Relaxed surfaces of HfTaAlC (P-6m2)

Miller indices refer to the conventional cell with roughly a = 3.2 Å, c = 14.1 Å. A slab's termination, or an adsorbate's site, needn't be the most stable one. Unless it was free, the lattice is the bulk crystal's, which may come from another functional.

A (0001) slab with CHfTa beyond the crystal's formula (Al3C4Hf4Ta4), relaxed in r2SCAN:
15
Lattice="3.155 0 0 -1.5775 2.7323 0 0 0 38.6062" pbc="T T F"
Hf 0 0 7.516
C 1.578 0.911 8.81
Ta 0 1.822 10.029
Al 0 0 12.232
Ta 0 1.822 14.426
C 1.578 0.911 15.651
Hf 0 0 16.957
Al 0 1.822 19.303
Hf 0 0 21.649
C 1.578 0.911 22.955
Ta 0 1.822 24.181
Al 0 0 26.375
Ta 0 1.822 28.578
C 1.578 0.911 29.797
Hf 0 0 31.09

A (0001) slab with Al beyond the crystal's formula (Al3C2Hf2Ta2), relaxed in r2SCAN:
9
Lattice="3.155 0 0 -1.5775 2.7323 0 0 0 29.1459" pbc="T T F"
Al 0 1.822 7.533
Hf 0 0 9.84
C 1.578 0.911 11.16
Ta 0 1.822 12.378
Al 0 0 14.573
Ta 0 1.822 16.768
C 1.578 0.911 17.986
Hf 0 0 19.306
Al 0 1.822 21.613
